Relaxed structures from a DFT study of Ta on Y's site in YAl3N4 (Cm)

They can include metastable forms and reference structures, such as a clean host or a free molecule. Learned potentials proposed many of the starting structures, and made any amorphous part.

A periodic cell (Al27N36TaY8, charge -3, net moment 1 μB), relaxed in DD-RSH-CAM:
72
Lattice="0 -9.8123 0 9.1326 0 5.0285 -8.6343 -4.9061 5.0669" pbc="T T T"
N 0.151 -4.914 1.247
N 0.139 -8.415 1.336
N 0.138 -1.414 1.343
N 3.007 -9.82 1.775
Al 1.836 -8.29 2.065
Al 1.814 -4.913 2.068
Al 1.836 -1.535 2.072
Al -1.317 -11.384 2.431
Al -1.314 -8.255 2.426
Al -1.31 -4.914 2.376
N -1.201 -6.563 3.353
N -1.2 -3.265 3.353
N -1.242 -9.818 3.527
N 4.822 -8.157 3.516
N 4.671 -4.917 3.52
N 4.817 -1.68 3.518
N -4.671 -9.813 3.944
N -4.518 -13.073 4.049
N 1.315 -8.201 3.951
N -4.53 -6.547 4.049
N 1.282 -4.912 3.951
N 1.313 -1.622 3.955
N 7.309 -0.011 4.047
Al 0.388 -6.596 4.399
Al 0.388 -3.229 4.399
Al -5.522 -11.497 4.461
Al 0.396 -9.816 4.49
Al 6.429 -8.179 4.511
Al -5.523 -8.134 4.46
Al 6.347 -4.911 4.499
Al 6.425 -1.649 4.514
Al -5.568 -4.902 4.784
Y 3.248 -8.154 5.028
Y 3.246 -1.669 5.031
Y -8.54 -11.63 5.056
Y -2.788 -9.824 5.053
Y -8.542 -8.006 5.063
Y -2.566 -6.55 5.118
Y 3.162 -4.91 5.15
Y -2.558 -3.283 5.123
N -0.033 -12.917 6.303
N 3.358 -9.817 6.321
N -0.033 -6.726 6.303
N -2.626 -11.417 6.432
N -2.628 -8.228 6.43
N 0.09 -9.819 6.514
N -5.848 -8.165 6.549
N 6.021 -8.186 6.532
N 3.327 -6.564 6.469
N -2.461 -4.92 6.483
N 5.998 -4.911 6.517
N 3.328 -3.259 6.474
N 6.02 -1.634 6.535
N -5.844 -11.471 6.551
Al -0.899 -11.406 7.134
Al 5.045 -9.815 7.116
Al -0.901 -8.234 7.133
Al 5.057 -6.544 7.205
Al -0.664 -4.915 7.163
Al 5.061 -3.275 7.207
Al 1.723 -12.999 7.464
Al 1.883 -9.817 7.472
Al 1.719 -6.643 7.453
Al -4.061 -11.456 7.563
Al -4.063 -8.19 7.563
Al -3.902 -4.918 7.643
N 1.145 -4.914 7.817
N 2.026 -11.395 8.43
N 2.022 -8.24 8.432
N -1.382 -11.419 9.036
N -1.379 -8.215 9.036
Ta 0.734 -4.92 9.72

A periodic cell (Al27N36TaY8, charge +1, net moment 1 μB), relaxed in DD-RSH-CAM:
72
Lattice="0 -9.8123 0 9.1326 0 5.0285 -8.6343 -4.9061 5.0669" pbc="T T T"
N 0.137 -8.413 1.265
N 0.143 -4.906 1.288
N 0.134 -1.398 1.263
Al 1.855 -8.233 2.073
Al 1.835 -4.904 2.065
Al 1.854 -1.574 2.072
Al -1.335 -11.394 2.437
Al -1.335 -8.231 2.438
Al -1.328 -4.907 2.407
N -1.188 -6.568 3.378
N 4.705 -4.907 3.427
N -1.188 -3.245 3.378
N -1.229 -9.812 3.47
N 4.759 -8.192 3.457
N 4.758 -1.622 3.457
N 1.302 -8.184 3.929
N 1.29 -4.903 3.934
N 1.3 -1.621 3.928
N -4.637 -9.808 3.97
N -4.643 -6.522 3.988
N -4.643 -3.283 3.988
Al 0.415 -6.547 4.418
Al 0.415 -3.259 4.418
Al -5.529 -11.444 4.483
Al 0.396 -9.809 4.468
Al -5.53 -8.175 4.482
Al 6.341 -8.12 4.491
Al 6.328 -4.903 4.452
Al 6.341 -1.687 4.491
Al -5.503 -4.903 4.554
Y 3.225 -8.166 5.042
Y -2.676 -6.54 5.027
Y 3.206 -4.906 5.042
Y -2.677 -3.272 5.027
Y 3.224 -1.646 5.042
Y -8.614 -11.521 5.075
Y -2.719 -9.813 5.072
Y -8.613 -8.103 5.076
N -2.574 -11.469 6.389
N 3.34 -9.812 6.368
N -2.574 -8.157 6.389
N 3.319 -6.526 6.415
N -2.528 -4.906 6.399
N 3.319 -3.285 6.415
N -5.852 -11.472 6.526
N 0.094 -9.81 6.506
N 6.018 -8.174 6.498
N -5.854 -8.148 6.525
N 0.109 -6.544 6.496
N 6.004 -4.904 6.502
N 0.11 -3.264 6.497
N 6.017 -1.634 6.498
N -5.758 -4.904 6.555
Al -0.87 -11.439 7.141
Al 5.039 -9.811 7.126
Al -0.871 -8.183 7.141
Al 5.039 -6.524 7.138
Al -0.813 -4.904 7.066
Al 5.039 -3.282 7.138
Al 1.839 -13.031 7.508
Al -4.039 -11.462 7.514
Al 1.87 -9.813 7.497
Al -4.039 -8.164 7.514
Al 1.84 -6.596 7.507
Al -4.004 -4.907 7.519
N 1.993 -11.427 8.491
N 1.992 -8.2 8.49
N 1.894 -4.907 8.616
N -1.409 -11.427 9.016
N -1.408 -8.191 9.016
N -1.279 -4.904 9.061
Ta 0.457 -4.904 9.929

A periodic cell (Al27N36TaY8, charge -4), relaxed in DD-RSH-CAM:
72
Lattice="0 -9.8123 0 9.1326 0 5.0285 -8.6343 -4.9061 5.0669" pbc="T T T"
N 0.162 -4.913 1.237
N 0.109 -8.408 1.36
N 0.105 -1.412 1.356
N 2.995 -9.817 1.784
Al 1.824 -8.29 2.036
Al 1.821 -1.531 2.034
Al 1.816 -4.912 2.069
Al -1.337 -11.386 2.432
Al -1.336 -8.251 2.434
Al -1.297 -4.913 2.367
N -1.202 -6.553 3.352
N -1.203 -3.27 3.351
N -1.266 -9.819 3.537
N 4.816 -8.156 3.524
N 4.675 -4.917 3.539
N 4.812 -1.682 3.526
N -4.679 -9.81 3.935
N 1.306 -8.202 3.95
N 1.305 -1.62 3.947
N -4.475 -13.054 4.032
N -4.482 -6.568 4.033
N 1.282 -4.911 3.953
N 7.306 -0.01 4.038
Al -5.528 -11.521 4.447
Al -5.533 -8.108 4.447
Al 0.383 -6.597 4.401
Al 0.381 -3.225 4.4
Al 0.384 -9.818 4.479
Al 6.435 -8.188 4.51
Al 6.365 -4.913 4.503
Al 6.434 -1.64 4.51
Al -5.617 -4.914 4.776
Y 3.236 -8.139 5.028
Y 3.232 -1.683 5.03
Y -8.509 -11.651 5.052
Y -2.814 -9.824 5.061
Y -8.506 -7.981 5.055
Y -2.548 -6.553 5.13
Y -2.546 -3.284 5.133
Y 3.155 -4.912 5.165
N -0.06 -12.919 6.29
N 3.359 -9.817 6.293
N -0.054 -6.728 6.292
N -2.632 -11.413 6.443
N -2.632 -8.234 6.444
N 0.082 -9.822 6.501
N 6.017 -8.191 6.527
N 3.337 -6.558 6.486
N -2.48 -4.921 6.492
N 6.016 -4.91 6.508
N 3.34 -3.266 6.486
N 6.015 -1.629 6.527
N -5.841 -11.464 6.56
N -5.843 -8.172 6.561
Al -0.897 -11.411 7.13
Al 5.035 -9.816 7.113
Al -0.896 -8.233 7.132
Al 5.078 -6.546 7.205
Al -0.677 -4.914 7.173
Al 5.081 -3.27 7.206
Al 1.874 -9.822 7.44
Al 1.766 -13.016 7.539
Al 1.756 -6.631 7.528
Al -4.066 -11.455 7.573
Al -4.068 -8.192 7.572
Al -3.917 -4.919 7.647
N 1.121 -4.915 7.791
N 2.031 -11.368 8.403
N 2.025 -8.275 8.402
N -1.368 -11.429 9.037
N -1.366 -8.211 9.039
Ta 0.798 -4.898 9.714

A periodic cell (Al27N36TaY8, net moment 2 μB), relaxed in DD-RSH-CAM:
72
Lattice="0 -9.8123 0 9.1326 0 5.0285 -8.6343 -4.9061 5.0669" pbc="T T T"
Y 0.008 -6.638 0.029
Y 0.007 -3.148 0.016
N 0.135 -8.394 1.321
N 0.129 -4.901 1.285
N 0.134 -1.439 1.372
Al 1.833 -8.235 2.09
Al 1.818 -4.903 2.068
Al 1.841 -1.584 2.102
Al -1.326 -4.906 2.422
Al -1.343 -11.401 2.47
Al -1.334 -8.233 2.451
N -1.197 -6.562 3.399
N 4.699 -4.911 3.438
N -1.201 -3.26 3.415
N -1.242 -9.811 3.507
N 4.741 -8.193 3.456
N 4.754 -1.624 3.454
N 1.281 -4.904 3.943
N 1.305 -11.438 3.976
N -4.649 -9.809 3.98
N 1.299 -8.186 3.963
N -4.651 -6.525 3.989
N -4.652 -3.28 3.988
Al 0.403 -6.549 4.443
Al -5.543 -11.446 4.488
Al 0.391 -9.812 4.495
Al -5.543 -8.173 4.489
Al 6.364 -8.163 4.464
Al -5.529 -4.904 4.54
Al 6.327 -4.907 4.46
Al 0.404 -3.261 4.451
Al 6.383 -1.643 4.46
Y -2.688 -6.545 5.034
Y 3.198 -4.906 5.048
Y -2.695 -3.269 5.04
Y -2.739 -9.814 5.091
Y 3.229 -8.169 5.057
Y 3.243 -1.639 5.051
N -2.582 -11.468 6.408
N 3.34 -9.813 6.386
N -2.58 -8.158 6.401
N 3.314 -6.526 6.419
N -2.551 -4.908 6.389
N 3.322 -3.281 6.412
N -5.859 -11.468 6.534
N 0.087 -9.812 6.526
N -5.85 -8.156 6.539
N 6.012 -8.179 6.508
N 0.093 -6.544 6.494
N 6.002 -4.905 6.514
N 0.096 -3.264 6.5
N 6.016 -1.63 6.51
N -5.777 -4.908 6.557
Al 5.041 -9.811 7.137
Al 5.036 -6.531 7.139
Al -0.843 -4.904 7.107
Al 5.04 -3.277 7.139
Al -0.876 -11.443 7.154
Al -0.874 -8.18 7.152
Al 1.835 -13.038 7.506
Al -4.051 -11.466 7.527
Al 1.863 -9.816 7.511
Al -4.043 -8.165 7.528
Al 1.827 -6.58 7.524
Al -4.016 -4.91 7.52
N 1.98 -11.433 8.5
N 1.987 -8.201 8.494
N 1.903 -4.887 8.558
N -1.415 -11.433 9.023
N -1.421 -8.198 9.016
N -1.321 -4.891 9.017
Ta 0.517 -4.959 9.962
